Relaxed structures from a DFT study of one NH3 molecule in hydrogenated amorphous silicon, with 10% H (modelled as H12Si108)

They can include metastable forms, forms that only their symmetry keeps from distorting, and reference structures, such as a clean host or a free molecule. Many lattices were held, and may come from another functional. Learned potentials proposed many of the starting structures, and made any amorphous part.

A cell of the film with one added NH3 (15 H, 1 N and 108 Si atoms), relaxed in r2SCAN+rVV10:
124
Lattice="13.5731 0.2809 -0.1255 0.2768 13.2642 -0.0296 -0.1275 -0.0315 12.9481" pbc="T T T"
Si 12.82 11.421 -0.009
H 11.318 1.006 0.144
Si 0.37 1.581 0.064
H 13.38 10.007 0.098
Si 2.958 10.133 0.088
Si 1.515 3.536 0.345
H 11.279 9.486 0.35
N 11.108 10.493 0.325
Si 7.271 3.388 0.461
Si 10.784 2.32 0.608
H 12.429 7.882 0.596
H 11.884 3.315 0.709
Si 6.778 7.258 1.15
Si 8.678 8.662 1.056
Si 0.262 7.351 1.172
H 10.663 10.751 1.208
Si 8.999 12.747 1.209
Si 3.372 2.359 1.26
Si 7.598 10.779 1.344
Si 7.119 1.181 1.39
H 11.87 5.904 1.844
Si 0.833 5.178 1.874
Si 3.09 5.815 1.875
Si 7.416 5.115 1.984
Si 2.931 11.347 2.126
Si 12.829 12.356 2.159
Si 0.199 0.818 2.358
Si 2.603 0.48 2.476
H 11.38 9.458 2.595
Si 10.41 1.946 2.841
Si 10.254 8.502 2.842
Si 3.905 3.944 2.935
Si 10.555 12.868 2.926
Si 1.064 8.542 3.017
Si 11.142 6.353 3.061
Si 5.657 8.082 3.093
Si 3.313 7.657 3.242
Si 0.919 10.827 3.308
Si 6.501 10.253 3.395
Si 9.259 5.162 3.488
Si 6.525 0.76 3.616
Si 5.948 4.578 3.726
Si 12.563 2.448 3.755
Si 4.412 11.074 3.9
Si 0.252 4.179 4.02
Si 4.308 0.119 4.166
Si 9.087 3.008 4.421
Si 8.786 12.793 4.567
Si 6.802 2.754 4.8
Si 6.314 6.615 4.824
Si 2.5 4.098 4.857
Si 12.559 6.152 4.928
Si 0.557 7.533 5.026
Si 9.506 8.889 5.03
Si 8.601 6.655 5.146
Si 2.651 6.542 5.233
Si 7.919 10.646 5.242
Si 1.168 11.117 5.655
Si 9.611 1.213 5.872
Si 11.953 1.478 5.872
Si 3.428 10.394 5.931
Si 4.412 0.694 6.423
Si 13.675 9.483 6.462
Si 11.334 9.021 6.568
Si 3.019 2.628 6.659
Si 3.524 8.13 6.706
Si 0.35 13.065 6.774
Si 5.554 7.177 6.912
Si 6.173 2.177 7.044
Si 11.612 6.717 7.036
Si 9.4 5.946 7.192
Si 6.813 10.791 7.379
Si 4.595 11.778 7.456
Si 1.353 1.563 7.796
Si 8.381 1.829 7.762
Si 11.551 2.647 7.909
Si 4.506 3.443 8.254
Si 9.542 3.824 8.272
Si 6.557 8.667 8.364
Si 10.203 9.563 8.543
Si 4.767 5.75 8.608
Si 8.683 7.718 8.559
Si 0.871 8.51 8.8
Si 8.589 11.314 8.83
Si 13.443 12.764 8.865
Si 13.526 3.174 8.994
Si 3.147 7.611 8.954
Si 12.777 7.173 9.104
Si 8.933 0.292 9.419
Si 11.279 0.86 9.533
Si 3.323 11.603 9.454
Si 1.687 0.259 9.666
Si 1.128 10.659 9.767
Si 0.25 4.985 10.112
Si 4.951 8.587 10.231
Si 6.327 5.613 10.441
Si 11.277 8.605 10.405
Si 9.751 4.561 10.514
Si 8.474 6.506 10.517
Si 3.952 3.007 10.561
Si 7.596 1.455 11.005
Si 12.512 2.259 10.972
Si 8.218 10.444 10.983
H 12.254 9.476 11.131
Si 6.17 3.439 11.218
Si 11.972 4.537 11.238
H 1.115 8.243 11.267
Si 4.377 10.551 11.315
Si 2.261 4.545 11.374
H 9.34 11.31 11.488
Si 9.204 8.347 11.698
Si 1.878 0.295 11.947
H 11.943 12.137 11.858
Si 5.417 7.042 12.019
Si 1.244 11.427 12.024
Si 9.003 2.966 12.107
Si 3.955 1.293 12.169
Si 6.41 11.228 12.242
Si 6.058 0.288 12.385
H 10.316 10.674 12.519
H 11.935 5.114 12.616
Si 3.28 6.296 12.561
Si 1.759 8.037 12.61
H 9.5 12.733 12.801

A cell of the film with one added NH3 (15 H, 1 N and 108 Si atoms), relaxed in r2SCAN+rVV10:
124
Lattice="13.0923 -0.1068 0.4186 -0.1023 13.1515 -0.1951 0.4196 -0.1973 13.6696" pbc="T T T"
Si 6.36 7.116 0.106
H 3.508 3.345 0.315
H 6.956 0.514 0.39
Si 9.269 2.63 0.429
Si 12.289 4.771 0.4
Si 2.048 6.012 0.43
Si 8.827 10.137 0.518
Si 4.468 8.498 0.612
Si 4.941 10.801 0.629
Si 9.531 12.28 1.103
Si 11.45 2.759 1.312
Si 3.595 4.397 1.383
Si 5.896 5.061 1.351
Si 0.072 6.299 1.664
Si 3.114 11.798 1.696
Si 11.796 12.366 1.695
Si 6.841 10.585 1.802
Si 7.889 3.872 1.858
Si 12.928 10.223 1.932
Si 9.277 5.818 2.008
Si 7.788 7.556 1.984
Si 9.676 8.935 2.305
Si 11.896 8.211 2.574
Si 4.295 7.943 2.904
Si 8.072 12.164 2.88
Si 1.473 10.819 3.104
Si 3.343 0.665 3.18
Si 6.094 6.522 3.173
Si 2.857 3.067 3.332
Si 11.717 2.581 3.64
Si 5.845 9.513 3.692
Si 0.749 6.009 3.939
Si 12.155 0.257 4.014
Si 7.805 2.947 4.03
Si 9.281 10.529 4.033
Si 1.23 12.998 3.971
Si 0.621 3.642 4.171
Si 10.025 6.007 4.321
Si 7.375 0.675 4.472
Si 2.729 7.366 4.555
Si 9.943 3.708 4.794
Si 11.974 7.314 4.761
Si 5.066 0.155 4.857
Si 1.591 9.371 4.966
Si 7.723 9.182 5.136
Si 10.661 12.041 5.197
Si 4.917 11.019 5.272
Si 3.85 3.371 5.472
Si 6.226 3.835 5.505
Si 6.363 6.13 5.458
Si 8.513 7.113 5.854
Si 8.818 0.014 6.223
Si 1.988 12.836 6.162
Si 4.313 6.892 6.404
Si 2.865 10.692 6.366
Si 12.653 8.789 6.485
Si 3.909 1.252 6.57
Si 6.43 10.139 6.819
Si 12.97 3.37 6.874
Si 10.611 3.515 7.006
Si 11.63 10.905 7.018
Si 3.163 4.966 7.125
Si 9.062 1.849 7.631
Si 7.073 3.138 7.573
Si 7.89 11.695 7.648
Si 0.862 5.251 7.721
Si 13.21 12.495 7.882
Si 5.446 8.311 7.994
Si 9.179 7.958 8.1
Si 9.657 10.303 8.235
Si 13.006 7.29 8.331
Si 13.077 1.618 8.422
Si 5.191 2.031 8.418
Si 2.441 10.186 8.67
H 7.433 12.56 8.768
Si 10.158 4.804 8.931
Si 3.684 3.709 9.034
Si 7.757 4.832 9.108
Si 7.227 7.173 9.242
H 5.287 12.045 9.326
Si 10.912 6.959 9.387
H 5.526 1.079 9.522
Si 1.631 2.559 9.467
Si 1.063 11.911 9.462
Si 1.277 8.311 9.592
Si 4.286 9.27 9.73
Si 9.182 1.474 9.929
Si 0.559 4.594 10.107
Si 11.514 1.576 10.175
H 3.666 0.4 10.418
H 7.08 10.81 10.402
Si 5.606 11.04 10.377
Si 10.004 10.74 10.498
Si 2.207 0.641 10.65
Si 11.409 3.793 10.707
Si 3.215 7.451 10.754
Si 8.184 3.445 10.912
Si 3.756 5.15 10.91
Si 12.282 11.077 11.079
H 6.057 2.175 11.22
Si 9.316 12.879 11.285
H 5.104 5.135 11.601
Si 7.302 7.834 11.587
H 6.227 8.875 11.679
N 6.611 2.79 11.833
Si 11.089 7.533 11.842
Si 13.008 8.984 11.829
Si 11.737 0.073 12.012
Si 9.304 9.036 12.004
H 5.996 3.568 12.116
Si 1.742 4.566 12.239
Si 9.844 4.037 12.428
Si 4.83 11.798 12.405
H 1.998 3.115 12.505
H 6.845 2.251 12.677
H 5.261 0.091 12.841
Si 1.948 0.578 12.941
Si 2.985 7.839 13.076
Si 1.386 9.564 13.206
Si 2.611 11.588 13.163
Si 8.812 0.334 13.609
Si 10.791 5.823 13.554
H 2.946 1.395 13.692
Si 12.836 0.674 13.986

A cell of the film with one added NH3 (15 H, 1 N and 108 Si atoms), relaxed in r2SCAN+rVV10:
124
Lattice="13.0923 -0.1068 0.4186 -0.1023 13.1515 -0.1951 0.4196 -0.1973 13.6696" pbc="T T T"
H 6.977 0.409 0.338
Si 9.198 2.644 0.432
H 3.477 3.36 0.355
Si 2.061 6.017 0.361
Si 12.291 4.696 0.603
Si 4.523 8.469 0.63
Si 8.833 10.154 0.566
Si 4.939 10.763 0.639
H 4.65 1.518 0.865
Si 9.527 12.297 1.137
Si 11.371 2.687 1.391
Si 3.555 4.42 1.415
Si 5.882 5.063 1.352
H 5.668 0.507 1.679
Si 0.149 6.334 1.711
Si 11.78 12.343 1.747
N 4.996 1.276 1.8
Si 6.836 10.596 1.832
Si 3.12 11.719 1.765
Si 7.866 3.867 1.907
Si 9.303 5.782 2.043
Si 7.814 7.532 1.982
Si 12.923 10.201 1.955
H 5.525 2.087 2.144
Si 9.668 8.939 2.348
Si 11.886 8.199 2.614
Si 4.311 7.933 2.915
Si 8.068 12.178 2.915
Si 3.465 0.678 3.05
Si 1.438 10.818 3.146
Si 6.112 6.511 3.179
Si 2.777 3.037 3.319
Si 11.676 2.55 3.727
Si 5.836 9.513 3.714
Si 1.234 13.029 3.922
Si 0.763 5.998 3.983
Si 12.134 0.226 4.074
Si 7.791 2.944 4.105
Si 9.257 10.534 4.079
Si 0.584 3.632 4.232
Si 10.019 6.001 4.357
Si 7.364 0.665 4.533
Si 2.735 7.354 4.556
Si 5.046 0.14 4.849
Si 11.973 7.294 4.798
Si 9.919 3.719 4.877
Si 1.588 9.353 4.989
Si 7.704 9.177 5.17
Si 4.917 11.022 5.282
Si 10.628 12.046 5.26
Si 3.81 3.332 5.42
Si 6.355 6.115 5.465
Si 6.179 3.825 5.553
Si 8.501 7.102 5.878
Si 1.972 12.809 6.119
Si 8.791 0.044 6.311
Si 4.299 6.857 6.41
Si 2.87 10.678 6.373
Si 3.867 1.224 6.538
Si 12.657 8.759 6.525
Si 6.419 10.163 6.844
Si 12.917 3.357 6.952
Si 11.625 10.876 7.044
Si 10.552 3.539 7.108
Si 3.131 4.892 7.065
Si 8.969 1.916 7.703
Si 6.943 3.224 7.691
Si 7.903 11.677 7.71
Si 0.881 5.232 7.778
Si 13.223 12.457 7.879
Si 5.443 8.333 7.993
Si 9.216 7.899 8.117
Si 9.663 10.256 8.261
Si 13.073 1.57 8.443
Si 5.154 1.906 8.393
Si 13.009 7.262 8.395
Si 2.463 10.175 8.677
H 4.535 6.214 8.822
Si 3.617 3.55 8.939
H 7.486 12.512 8.865
Si 10.281 4.704 9.156
Si 7.239 7.242 9.241
H 5.31 12.047 9.351
H 5.471 0.941 9.476
Si 1.647 2.441 9.485
Si 6.799 4.917 9.485
Si 10.912 6.91 9.476
Si 1.065 11.874 9.464
Si 1.345 8.275 9.605
Si 4.3 9.279 9.75
Si 9.213 1.584 9.98
Si 4.498 5.41 10.102
Si 11.553 1.564 10.21
Si 0.751 4.505 10.151
Si 5.624 11.035 10.395
H 3.683 0.318 10.496
H 7.096 10.805 10.451
Si 10.024 10.751 10.512
Si 8.573 3.859 10.559
Si 2.224 0.56 10.701
Si 11.627 3.759 10.833
Si 3.316 7.431 10.814
Si 12.299 11.047 11.096
Si 9.433 -0.234 11.466
Si 7.337 7.884 11.596
H 6.272 8.927 11.762
Si 13.063 8.96 11.841
Si 11.123 7.545 11.903
Si 11.749 0.041 12.034
Si 9.342 9.062 12.055
Si 9.916 4.064 12.445
Si 1.473 4.473 12.405
Si 4.822 11.768 12.419
H 2.125 3.131 12.48
H 5.263 0.061 12.832
Si 1.927 0.538 12.991
Si 3.036 7.846 13.095
Si 1.404 9.546 13.232
Si 2.622 11.563 13.232
Si 8.828 0.321 13.594
Si 10.882 5.807 13.605
H 2.919 1.391 13.716
Si 6.817 6.899 13.759
Si 12.811 0.647 14.031

A cell of the film with one added NH3 (15 H, 1 N and 108 Si atoms), relaxed in r2SCAN+rVV10:
124
Lattice="13.0923 -0.1068 0.4186 -0.1023 13.1515 -0.1951 0.4196 -0.1973 13.6696" pbc="T T T"
H 6.944 0.608 0.423
Si 9.231 2.764 0.384
H 3.543 3.48 0.359
Si 2.076 6.144 0.407
Si 8.825 10.245 0.522
Si 12.297 4.835 0.594
Si 4.528 8.65 0.583
Si 4.97 10.95 0.655
Si 9.521 12.392 1.075
Si 11.393 2.81 1.366
Si 3.612 4.526 1.434
Si 5.925 5.221 1.39
Si 0.151 6.456 1.718
Si 3.102 11.893 1.681
Si 11.778 12.455 1.695
Si 6.857 10.695 1.834
Si 7.9 3.986 1.855
Si 12.941 10.323 1.911
Si 9.324 5.904 2.006
Si 7.835 7.659 1.998
Si 9.687 9.061 2.316
Si 11.899 8.326 2.584
Si 4.312 8.04 2.877
Si 8.101 12.276 2.885
Si 3.315 0.779 3.102
Si 1.473 10.91 3.091
Si 6.129 6.656 3.204
Si 2.834 3.183 3.326
Si 11.703 2.673 3.703
Si 5.844 9.613 3.696
Si 12.129 0.34 4.022
Si 7.826 3.056 4.033
Si 0.78 6.122 3.984
Si 1.313 -0.051 4.108
Si 9.277 10.632 4.054
Si 0.618 3.75 4.213
Si 10.025 6.119 4.331
Si 7.383 0.782 4.465
Si 2.762 7.468 4.555
Si 5.055 0.25 4.72
Si 9.945 3.836 4.849
Si 11.976 7.415 4.766
Si 1.6 9.467 4.958
Si 7.713 9.285 5.158
Si 4.925 11.147 5.236
Si 10.654 12.126 5.226
Si 3.856 3.476 5.435
Si 6.226 3.932 5.486
Si 6.37 6.229 5.481
Si 8.509 7.211 5.881
Si 1.955 12.921 6.092
Si 8.817 0.128 6.242
Si 2.88 10.813 6.326
Si 3.869 1.307 6.403
Si 4.331 7.012 6.432
Si 12.665 8.873 6.486
Si 6.418 10.287 6.819
Si 12.985 3.487 6.936
Si 11.608 10.962 7.039
Si 10.623 3.642 7.067
Si 3.228 5.047 7.15
Si 9.083 1.966 7.645
Si 7.042 3.187 7.553
Si 7.925 11.786 7.672
Si 0.943 5.368 7.799
Si 13.201 12.569 7.85
Si 5.424 8.472 7.999
Si 5.229 1.854 8.193
Si 9.137 7.954 8.161
Si 9.638 10.328 8.27
Si 13.097 1.682 8.413
Si 13.004 7.394 8.36
Si 2.469 10.389 8.633
Si 3.694 3.483 8.848
H 7.528 12.634 8.825
Si 10.459 4.814 9.117
H 5.479 0.858 9.263
Si 6.967 4.869 9.261
Si 7.111 7.271 9.297
Si 1.703 2.502 9.431
Si 1.034 12.032 9.449
H 5.52 12.16 9.423
Si 10.915 7.037 9.465
Si 1.258 8.545 9.532
Si 4.297 9.502 9.725
Si 9.275 1.685 9.937
Si 0.869 4.58 10.141
Si 11.604 1.688 10.195
H 3.72 6.468 10.202
Si 8.738 3.995 10.45
H 3.716 0.383 10.479
Si 5.205 3.994 10.473
Si 9.977 10.857 10.522
Si 5.706 11.139 10.481
H 7.146 10.763 10.581
Si 2.263 0.664 10.689
Si 3.148 7.754 10.716
Si 11.748 3.872 10.825
Si 12.263 11.198 11.083
H 5.574 2.771 11.242
Si 9.411 -0.107 11.469
Si 7.86 7.286 11.58
H 5.062 6.115 11.651
Si 13.052 9.138 11.823
N 4.948 5.129 11.919
Si 11.148 7.694 11.88
Si 11.73 0.178 12.022
Si 9.29 9.115 12.026
H 4.006 5.037 12.343
Si 9.989 4.178 12.394
Si 1.494 4.588 12.424
Si 4.863 11.959 12.447
H 2.14 3.242 12.532
H 5.638 4.95 12.668
H 5.269 0.252 12.873
Si 1.942 0.682 12.97
Si 3.034 7.961 13.059
Si 1.42 9.687 13.184
Si 2.632 11.698 13.161
Si 8.778 0.461 13.6
Si 10.899 5.942 13.564
H 2.935 1.51 13.713
Si 6.854 7.118 13.751
Si 12.823 0.772 13.999

A cell of the film with one added NH3 (15 H, 1 N and 108 Si atoms), relaxed in r2SCAN+rVV10:
124
Lattice="13.0923 -0.1068 0.4186 -0.1023 13.1515 -0.1951 0.4196 -0.1973 13.6696" pbc="T T T"
Si 6.328 7.039 0.167
H 3.465 3.268 0.344
Si 2.086 6.023 0.3
H 6.893 0.46 0.401
Si 9.172 2.627 0.387
Si 8.807 10.086 0.517
Si 12.312 4.659 0.592
Si 4.405 8.472 0.632
Si 4.838 10.814 0.652
Si 9.474 12.255 1.065
Si 11.334 2.676 1.37
Si 3.541 4.358 1.364
Si 5.845 5.003 1.379
Si 0.181 6.327 1.673
Si 3.011 11.806 1.689
Si 11.726 12.313 1.697
Si 6.784 10.572 1.772
Si 7.847 3.837 1.868
Si 12.879 10.175 1.887
Si 9.29 5.745 2.013
Si 7.793 7.485 2.008
Si 9.642 8.903 2.321
Si 11.865 8.167 2.572
Si 4.277 7.894 2.921
Si 8.039 12.13 2.861
Si 3.265 0.671 3.13
Si 1.398 10.778 3.08
Si 6.078 6.469 3.193
Si 2.805 3.076 3.34
Si 11.661 2.54 3.7
Si 5.817 9.485 3.669
Si 1.16 12.97 3.92
Si 12.082 0.209 4.016
Si 0.753 5.989 3.96
Si 9.236 10.503 4.035
Si 7.777 2.919 4.052
Si 0.579 3.623 4.206
Si 9.999 5.971 4.331
Si 7.332 0.641 4.453
Si 2.721 7.334 4.592
Si 5.007 0.123 4.751
Si 11.948 7.27 4.762
Si 9.901 3.691 4.851
Si 1.547 9.333 4.936
Si 7.685 9.153 5.134
Si 4.889 11.007 5.223
Si 10.603 12.006 5.218
Si 3.816 3.354 5.476
Si 6.186 3.806 5.523
Si 6.331 6.101 5.485
Si 8.477 7.077 5.857
Si 1.917 12.803 6.098
Si 8.766 0.015 6.236
Si 2.828 10.686 6.288
Si 3.849 1.178 6.46
Si 4.306 6.881 6.473
Si 12.627 8.734 6.49
Si 6.397 10.148 6.792
Si 12.939 3.361 6.926
Si 11.566 10.834 7.023
Si 10.577 3.503 7.065
Si 3.203 4.924 7.21
Si 9.002 1.861 7.649
Si 6.969 3.122 7.621
Si 7.874 11.667 7.65
Si 0.904 5.236 7.787
Si 13.155 12.443 7.845
Si 5.401 8.388 8.043
Si 9.141 7.816 8.127
Si 5.163 1.804 8.273
Si 9.591 10.202 8.254
Si 13.064 1.561 8.406
Si 13.021 7.269 8.371
Si 2.361 10.213 8.561
H 7.433 12.533 8.773
Si 3.687 3.437 8.971
Si 10.383 4.661 9.109
Si 7.127 7.095 9.245
H 4.978 12.253 9.181
H 5.485 0.887 9.388
Si 1.666 2.411 9.42
Si 6.814 4.733 9.424
Si 10.924 6.879 9.428
Si 0.992 11.883 9.438
Si 1.347 8.315 9.571
Si 4.146 9.376 9.7
Si 9.242 1.523 9.928
Si 0.8 4.478 10.135
Si 11.565 1.542 10.19
H 6.8 11.161 10.262
Si 5.298 11.298 10.259
Si 8.672 3.823 10.449
H 3.629 0.32 10.521
Si 9.956 10.687 10.508
Si 3.339 7.34 10.594
Si 2.165 0.56 10.684
Si 11.691 3.734 10.815
Si 4.991 4.096 10.774
H 6.771 9.794 11.075
Si 12.237 11.032 11.081
Si 9.261 12.878 11.268
H 5.455 2.817 11.411
Si 7.529 7.575 11.635
H 5.49 8.952 11.734
Si 13.077 8.973 11.785
N 6.509 9.11 11.805
H 4.614 5.015 11.88
Si 11.255 7.444 11.866
Si 11.68 0.02 12.008
Si 9.472 8.901 12.042
Si 9.938 4.034 12.39
Si 1.492 4.442 12.391
Si 4.706 11.885 12.428
H 2.134 3.096 12.483
H 6.686 9.573 12.708
H 5.132 0.156 12.945
Si 3.039 7.825 12.904
Si 1.843 0.566 12.965
Si 1.394 9.514 13.186
Si 2.509 11.582 13.178
Si 8.731 0.319 13.589
Si 10.902 5.758 13.589
H 2.842 1.376 13.719
Si 12.735 0.633 13.999

A cell of the film (12 H and 108 Si atoms), relaxed in r2SCAN+rVV10:
120
Lattice="13.0923 -0.1068 0.4186 -0.1023 13.1515 -0.1951 0.4196 -0.1973 13.6696" pbc="T T T"
H 3.457 3.305 0.301
H 6.998 0.556 0.428
Si 9.327 2.674 0.378
Si 1.994 5.977 0.414
Si 12.335 4.892 0.519
Si 8.838 10.162 0.512
Si 4.461 8.461 0.609
Si 4.938 10.768 0.616
Si 9.533 12.313 1.084
Si 11.53 2.776 1.286
Si 5.923 5.036 1.279
Si 3.597 4.357 1.354
Si 0.116 6.415 1.747
Si 3.133 11.798 1.697
Si 11.793 12.394 1.698
Si 7.918 3.852 1.834
Si 6.84 10.593 1.797
Si 7.831 7.513 1.938
Si 12.93 10.261 1.944
Si 9.347 5.761 1.99
Si 9.658 8.948 2.297
Si 11.882 8.269 2.61
Si 4.339 7.915 2.904
Si 8.074 12.184 2.866
Si 6.132 6.47 3.138
Si 1.489 10.838 3.106
Si 3.367 0.668 3.185
Si 2.891 3.073 3.343
Si 11.767 2.611 3.637
Si 5.854 9.517 3.687
Si 12.171 0.278 4.017
Si 7.827 2.951 4.021
Si 0.781 6.024 3.99
Si 9.277 10.551 4.026
Si 1.248 13.015 3.976
Si 0.662 3.651 4.19
Si 10.036 6.002 4.329
Si 7.4 0.684 4.486
Si 2.765 7.379 4.562
Si 9.967 3.699 4.787
Si 11.977 7.315 4.78
Si 5.089 0.165 4.866
Si 1.615 9.384 4.958
Si 7.733 9.187 5.13
Si 10.661 12.064 5.196
Si 4.936 11.025 5.271
Si 6.383 6.123 5.436
Si 3.898 3.375 5.481
Si 6.273 3.832 5.532
Si 8.52 7.119 5.85
Si 2.011 12.862 6.169
Si 8.836 0.053 6.261
Si 4.343 6.881 6.41
Si 2.88 10.71 6.362
Si 12.677 8.803 6.478
Si 3.951 1.265 6.593
Si 6.449 10.145 6.821
Si 12.968 3.379 6.88
Si 10.612 3.526 7.006
Si 11.633 10.907 7.004
Si 3.193 4.959 7.149
Si 7.098 3.174 7.624
Si 9.077 1.867 7.72
Si 0.88 5.26 7.734
Si 7.902 11.71 7.657
Si 13.215 12.488 7.863
Si 5.48 8.302 7.991
Si 9.175 7.964 8.09
Si 9.662 10.308 8.229
Si 13.017 7.307 8.325
Si 13.032 1.603 8.405
Si 5.239 2.014 8.462
Si 2.462 10.185 8.665
H 7.457 12.564 8.792
Si 10.144 4.845 8.897
Si 3.684 3.662 9.046
Si 7.806 4.774 9.243
Si 7.242 7.121 9.231
H 5.285 12.006 9.31
Si 1.642 2.474 9.413
Si 10.921 6.984 9.361
Si 1.056 11.89 9.443
H 5.539 1.03 9.532
Si 1.264 8.338 9.584
Si 4.3 9.248 9.724
Si 0.487 4.446 10.025
Si 9.06 1.656 10.059
Si 11.468 1.597 10.175
H 3.683 0.35 10.386
H 7.087 10.783 10.389
Si 5.615 11.019 10.376
Si 9.996 10.783 10.485
Si 2.229 0.589 10.629
Si 11.312 3.831 10.669
Si 3.179 7.454 10.754
Si 3.677 5.133 10.91
Si 12.273 11.093 11.068
Si 7.698 3.385 11.197
Si 9.43 -0.203 11.45
Si 7.307 7.841 11.558
H 6.223 8.872 11.67
H 4.845 4.932 11.834
Si 11.077 7.563 11.809
Si 13.001 9.005 11.826
Si 11.743 0.095 12.004
Si 9.294 9.068 11.993
Si 1.655 4.516 12.124
Si 9.693 4.04 12.329
H 1.87 3.068 12.428
Si 4.853 11.789 12.401
H 5.286 0.073 12.852
Si 1.975 0.553 12.918
Si 2.948 7.827 13.072
Si 1.369 9.573 13.212
Si 2.635 11.572 13.163
Si 10.785 5.782 13.432
Si 8.829 0.389 13.591
H 2.97 1.393 13.644
Si 6.79 6.902 13.736
Si 12.87 0.672 13.967

A cell of the film (12 H and 108 Si atoms), relaxed in r2SCAN+rVV10:
120
Lattice="13.0923 -0.1068 0.4186 -0.1023 13.1515 -0.1951 0.4196 -0.1973 13.6696" pbc="T T T"
H 3.515 3.355 0.336
H 6.943 0.527 0.438
Si 9.212 2.7 0.409
Si 2.095 6.045 0.36
Si 8.83 10.194 0.534
Si 12.288 4.767 0.584
Si 4.554 8.595 0.587
Si 4.97 10.9 0.661
Si 9.526 12.338 1.096
Si 5.901 5.153 1.314
Si 11.379 2.75 1.37
Si 3.614 4.43 1.371
Si 0.173 6.388 1.694
Si 3.111 11.844 1.71
Si 11.784 12.397 1.707
Si 6.859 10.643 1.837
Si 7.867 3.934 1.857
Si 12.942 10.258 1.927
Si 9.301 5.848 2.009
Si 7.806 7.598 1.957
Si 9.675 8.992 2.321
Si 11.896 8.254 2.574
Si 4.318 7.982 2.876
Si 8.096 12.224 2.898
Si 3.318 0.729 3.145
Si 1.473 10.857 3.11
Si 6.114 6.565 3.163
Si 2.835 3.13 3.324
Si 11.692 2.617 3.705
Si 5.844 9.555 3.694
Si 1.214 13.045 3.947
Si 12.133 0.287 4.034
Si 7.804 3.009 4.041
Si 0.775 6.062 3.97
Si 9.276 10.579 4.062
Si 0.607 3.694 4.214
Si 10.018 6.06 4.326
Si 7.377 0.733 4.476
Si 2.756 7.409 4.544
Si 5.056 0.207 4.778
Si 11.973 7.351 4.758
Si 9.927 3.777 4.851
Si 1.599 9.404 4.969
Si 7.712 9.226 5.154
Si 4.927 11.091 5.238
Si 10.645 12.09 5.239
Si 3.851 3.407 5.444
Si 6.211 3.885 5.508
Si 6.36 6.18 5.453
Si 8.505 7.154 5.871
Si 1.974 12.862 6.125
Si 8.801 0.096 6.261
Si 2.89 10.742 6.338
Si 4.321 6.95 6.421
Si 3.884 1.26 6.488
Si 12.655 8.814 6.483
Si 6.419 10.232 6.817
Si 12.944 3.422 6.936
Si 11.619 10.919 7.035
Si 10.576 3.597 7.082
Si 3.196 4.985 7.127
Si 6.99 3.219 7.612
Si 9.019 1.944 7.677
Si 7.922 11.734 7.676
Si 0.913 5.297 7.787
Si 13.212 12.506 7.866
Si 5.438 8.408 7.978
Si 9.172 7.937 8.131
Si 5.213 1.886 8.312
Si 9.656 10.297 8.265
Si 13.069 1.621 8.421
Si 12.976 7.317 8.354
Si 2.483 10.29 8.648
H 7.514 12.576 8.83
Si 3.655 3.501 8.907
Si 10.333 4.768 9.132
Si 6.883 4.936 9.326
Si 7.171 7.292 9.267
H 5.5 0.931 9.41
H 5.478 12.111 9.412
Si 1.658 2.465 9.451
Si 10.893 6.98 9.48
Si 1.27 8.436 9.517
Si 1.044 11.947 9.461
Si 4.34 9.43 9.735
Si 9.22 1.634 9.966
Si 0.789 4.538 10.137
Si 11.558 1.619 10.193
Si 4.78 4.837 10.412
H 4.037 6.326 10.358
H 3.693 0.346 10.47
Si 8.616 3.941 10.526
Si 9.984 10.797 10.526
Si 5.705 11.109 10.483
H 7.152 10.763 10.569
Si 2.239 0.61 10.689
Si 11.657 3.807 10.818
Si 3.173 7.738 10.778
Si 12.271 11.118 11.089
Si 9.404 -0.174 11.482
Si 7.857 7.256 11.559
Si 13.071 9.052 11.833
H 4.777 4.599 11.889
Si 11.141 7.631 11.895
Si 11.725 0.106 12.025
Si 9.295 9.069 12.038
Si 9.939 4.122 12.423
Si 1.48 4.526 12.404
H 2.101 3.17 12.495
Si 4.86 11.914 12.456
H 5.267 0.208 12.878
Si 1.931 0.619 12.973
Si 3.053 7.892 13.108
Si 1.438 9.62 13.201
Si 2.636 11.645 13.186
Si 8.776 0.392 13.616
Si 10.886 5.877 13.577
H 2.923 1.454 13.709
Si 6.82 7.016 13.694
Si 12.813 0.712 14.005
